Relaxed structures: F-43m GaAs(110) on P42/mnm ZnF2(100)

2 cells of GaAs(110) on 3 of ZnF2(100), with [001] along [01-1]; the film is strained by +1.5% and −4.0% in the plane and +0.7% along its normal. The learned potential PET-MAD placed the film on the substrate, for up to three pairs of terminations. DFT then relaxed up to 6 Å on each side of the interface, with the rest of the substrate held and the rest of the film rigid, and the same atoms of each slab alone.

The interface (24 As, 48 F, 24 Ga and 24 Zn atoms), relaxed in r2SCAN+rVV10:
120
Lattice="3.132 4.683 0 -6.264 4.683 0 0 0 56" pbc="T T F"
F -0.003 1.724 6.796
F -3.135 6.407 6.796
F -0.003 6.407 6.796
Zn -1.568 2.306 7.769
Zn -4.7 6.989 7.769
Zn -1.568 6.989 7.769
F -3.133 3.37 8.646
F -0.001 3.37 8.646
F -3.133 8.053 8.646
F -4.697 5.656 9.259
F -1.565 5.656 9.259
F 1.568 5.656 9.259
Zn 0.001 0.006 10.144
Zn -3.131 4.689 10.144
Zn 0.001 4.689 10.144
F -4.696 3.748 11.048
F -1.564 3.747 11.048
F 1.568 3.747 11.048
F 0 1.41 11.582
F -3.132 6.093 11.582
F 0 6.093 11.582
Zn -1.566 2.341 12.489
Zn 1.566 2.341 12.489
Zn -1.566 7.024 12.489
F -3.132 3.265 13.412
F 0 3.265 13.412
F -3.132 7.948 13.412
F -4.698 5.606 13.907
F -1.566 5.606 13.907
F 1.566 5.606 13.907
Zn 0 0 14.83
Zn -3.132 4.683 14.83
Zn 0 4.683 14.83
F -4.698 3.76 15.754
F -1.566 3.759 15.754
F 1.566 3.759 15.754
F 0 1.418 16.248
F -3.132 6.101 16.248
F 0 6.101 16.248
Zn -1.566 2.341 17.172
Zn 1.566 2.341 17.172
Zn -1.566 7.024 17.172
F -3.132 3.265 18.095
F 0 3.265 18.095
F -3.132 7.948 18.095
F -4.698 5.606 18.59
F -1.566 5.606 18.59
F 1.566 5.606 18.59
Zn 0 0 19.513
Zn -3.132 4.683 19.513
Zn 0 4.683 19.513
F -4.699 3.71 20.354
F -1.561 3.709 20.363
F 1.558 3.714 20.404
F -3.112 6.043 20.991
F 0.001 5.987 20.994
F -0.027 1.345 21.089
Zn 1.56 2.355 21.836
Zn -1.66 2.46 21.883
Zn -1.518 6.963 21.861
F -3.054 8.03 22.56
F -3.22 3.295 22.691
F -0.07 3.361 22.759
F -4.583 5.701 23.365
F 1.441 5.824 23.401
F -1.641 5.709 23.642
Zn -0.049 0.141 23.811
Zn 0.007 4.612 24.295
F 1.764 3.572 24.574
Zn -3.263 5.849 24.86
F -3.203 3.942 25.534
F 0.37 0.966 25.561
As 0.181 5.142 26.672
As -2.905 7.258 26.794
Ga -3.667 2.764 26.957
Ga 2.544 4.86 26.998
Ga -0.482 3.909 28.727
As 0.258 1.554 28.828
As -2.867 3.902 28.91
Ga -3.599 6.208 28.86
Ga -0.481 0.401 30.846
As 0.253 5.035 30.804
As -2.879 7.425 30.849
Ga -0.477 7.362 30.873
As 0.259 1.555 32.853
As -2.873 3.897 32.853
Ga -0.478 3.891 32.852
Ga -3.61 6.232 32.852
Ga -0.478 0.379 34.864
Ga -3.61 2.72 34.864
As 0.259 5.067 34.864
As -2.873 7.409 34.864
As 0.259 1.555 36.875
As -2.873 3.897 36.875
Ga -0.478 3.891 36.874
Ga -3.61 6.232 36.874
Ga -0.478 0.379 38.886
Ga -3.61 2.72 38.886
As 0.259 5.067 38.886
As -2.873 7.409 38.886
As 0.259 1.555 40.897
As -2.873 3.897 40.897
Ga -0.478 3.891 40.897
Ga -3.61 6.232 40.897
Ga -0.478 0.379 42.908
Ga -3.61 2.72 42.908
As 0.259 5.067 42.908
As -2.873 7.409 42.908
As 0.245 1.533 44.934
As -2.887 3.874 44.934
Ga -0.484 3.877 44.898
Ga -3.616 6.219 44.898
As 0.256 5.074 46.905
As -2.876 7.416 46.905
Ga -0.475 0.396 47.017
Ga -3.607 2.738 47.017
Ga -0.726 3.558 48.502
Ga -3.858 5.9 48.502
As 0.127 1.412 49.189
As -3.005 3.753 49.189

The strained slab of F-43m GaAs(110) alone (24 As and 24 Ga atoms), relaxed in r2SCAN+rVV10:
48
Lattice="3.132 4.683 0 -6.264 4.683 0 0 0 35.84" pbc="T T F"
As 0.11 4.91 6.605
As -3.023 7.25 6.605
Ga 2.385 4.711 7.301
Ga -0.747 7.053 7.301
Ga -0.492 3.895 8.778
Ga -3.624 6.236 8.778
As 0.233 1.548 8.893
As -2.899 3.89 8.893
As 0.223 5.03 10.857
Ga 2.628 5.031 10.904
As -2.91 7.372 10.857
Ga -0.504 7.373 10.904
As 0.24 1.538 12.892
As -2.892 3.88 12.892
Ga -0.497 3.874 12.892
Ga -3.629 6.216 12.892
Ga 2.635 5.045 14.903
As 0.24 5.05 14.903
As -2.892 7.392 14.903
Ga -0.497 7.386 14.903
As 0.24 1.538 16.914
As -2.892 3.88 16.914
Ga -0.497 3.874 16.914
Ga -3.629 6.216 16.914
Ga 2.635 5.045 18.925
As 0.24 5.05 18.925
As -2.892 7.392 18.925
Ga -0.497 7.386 18.925
As 0.24 1.538 20.936
As -2.892 3.88 20.936
Ga -0.497 3.874 20.936
Ga -3.629 6.216 20.936
Ga 2.635 5.045 22.947
As 0.24 5.05 22.948
As -2.892 7.392 22.948
Ga -0.497 7.386 22.947
Ga -0.502 3.861 24.938
Ga -3.635 6.202 24.938
As 0.226 1.516 24.974
As -2.906 3.857 24.974
As 0.237 5.057 26.944
As -2.895 7.399 26.944
Ga -0.494 0.38 27.056
Ga -3.626 2.721 27.056
Ga -0.745 3.541 28.541
Ga -3.877 5.883 28.541
As 0.108 1.395 29.228
As -3.024 3.737 29.228
